Relaxed point defects in W2C3Ti2Al (P-6m2)

Each is one defect in a periodic cell, named by the atoms that it adds and removes. Nearby atoms may have rearranged, and its site needn't be the most stable one. Unless it was free, the lattice is the bulk crystal's, which may come from another functional.

One Al vacancy (Al17C54Ti36W36), relaxed in r2SCAN:
143
Lattice="-8.9775 0 0 4.4888 -7.7748 0 0 0 23.8808" pbc="T T T"
W -2.993 -5.183 0
W 0 -5.183 0
W 2.993 -5.183 0
W -4.489 -2.591 -0.001
W -1.496 -2.592 0
W 1.496 -2.592 0
W -5.985 0 -0.001
W -2.993 0 -0.001
W 0 0 0
C -4.489 -6.047 1.299
C -1.496 -6.047 1.3
C 1.496 -6.047 1.3
C -5.985 -3.455 1.3
C -2.993 -3.455 1.3
C 0 -3.455 1.3
C -7.481 -0.864 1.3
C -4.489 -0.864 1.3
C -1.496 -0.864 1.3
Ti -2.992 -6.911 2.572
Ti 0 -6.91 2.576
Ti 2.992 -6.911 2.572
Ti -4.489 -4.319 2.572
Ti -1.495 -4.319 2.575
Ti 1.495 -4.319 2.575
Ti -5.985 -1.728 2.576
Ti -2.992 -1.728 2.576
Ti 0 -1.729 2.575
C -2.992 -5.183 3.838
C 0 -5.182 3.84
C 2.992 -5.183 3.838
C -4.489 -2.59 3.84
C -1.495 -2.592 3.84
C 1.495 -2.592 3.84
C -5.984 -0.001 3.84
C -2.994 -0.001 3.84
C 0 -0.001 3.838
Ti -4.489 -6.047 5.109
Ti -1.495 -6.047 5.112
Ti 1.495 -6.047 5.112
Ti -5.985 -3.454 5.112
Ti -2.992 -3.454 5.112
Ti 0 -3.455 5.124
Ti -7.48 -0.865 5.112
Ti -4.489 -0.864 5.115
Ti -1.497 -0.865 5.112
C -2.991 -6.912 6.388
C 0 -6.908 6.399
C 2.991 -6.912 6.388
C -4.489 -4.318 6.388
C -1.51 -4.327 6.399
C 1.51 -4.327 6.399
C -5.988 -1.729 6.399
C -2.99 -1.729 6.399
C 0 -1.712 6.399
W -1.508 -7.768 7.616
W 1.508 -7.768 7.616
W -2.992 -5.183 7.603
W 0 -5.18 7.621
W 2.992 -5.183 7.603
W -4.489 -2.605 7.616
W -1.494 -2.593 7.621
W 1.494 -2.593 7.621
W 0 -0.001 7.603
Al -1.561 -6.05 9.809
Al 1.561 -6.05 9.809
Al -5.95 -3.51 9.809
Al -3.027 -3.51 9.809
Al 0 -3.455 9.815
Al -4.489 -0.864 9.811
Al -7.512 -0.806 9.809
Al -1.466 -0.806 9.809
W -1.51 -7.767 11.937
W 1.51 -7.767 11.937
W -4.489 -7.734 11.924
W -5.95 -5.203 11.924
W -3.028 -5.203 11.924
W 0 -5.187 11.931
W -7.478 -2.59 11.931
W -4.489 -2.607 11.937
W -1.5 -2.59 11.931
Al -4.489 -6.047 14.082
Al -1.496 -6.042 14.066
Al 1.496 -6.042 14.066
Al -5.989 -3.458 14.066
Al -2.988 -3.458 14.066
Al 0 -3.455 14.064
Al -7.485 -0.866 14.066
Al -4.489 -0.864 14.064
Al -1.492 -0.866 14.066
W -1.499 -7.773 16.267
W 1.499 -7.773 16.267
W -2.99 -5.182 16.269
W 0 -5.182 16.268
W 2.99 -5.182 16.269
W -4.489 -2.595 16.267
W -1.495 -2.592 16.268
W 1.495 -2.592 16.268
W 0 -0.002 16.269
C -2.993 -6.911 17.49
C 0 -6.911 17.487
C 2.993 -6.911 17.49
C -4.489 -4.32 17.49
C -1.496 -4.319 17.492
C 1.496 -4.319 17.492
C -5.985 -1.728 17.487
C -2.993 -1.728 17.487
C 0 -1.728 17.492
Ti -4.489 -6.047 18.768
Ti -1.496 -6.047 18.769
Ti 1.496 -6.047 18.769
Ti -5.985 -3.455 18.769
Ti -2.993 -3.455 18.769
Ti 0 -3.455 18.77
Ti -7.481 -0.864 18.769
Ti -4.489 -0.864 18.766
Ti -1.497 -0.864 18.769
C -2.992 -5.183 20.042
C 0 -5.183 20.042
C 2.992 -5.183 20.042
C -4.489 -2.591 20.041
C -1.496 -2.591 20.042
C 1.496 -2.591 20.042
C -5.985 0 20.041
C -2.993 0 20.041
C 0 0 20.042
Ti -2.992 -6.911 21.31
Ti 0 -6.911 21.309
Ti 2.992 -6.911 21.31
Ti -4.489 -4.319 21.31
Ti -1.496 -4.319 21.309
Ti 1.496 -4.319 21.309
Ti -5.985 -1.728 21.309
Ti -2.992 -1.728 21.309
Ti 0 -1.728 21.309
C -4.489 -6.047 22.581
C -1.496 -6.047 22.581
C 1.496 -6.047 22.581
C -5.985 -3.455 22.581
C -2.992 -3.455 22.581
C 0 -3.455 22.581
C -7.481 -0.864 22.581
C -4.489 -0.864 22.581
C -1.496 -0.864 22.581
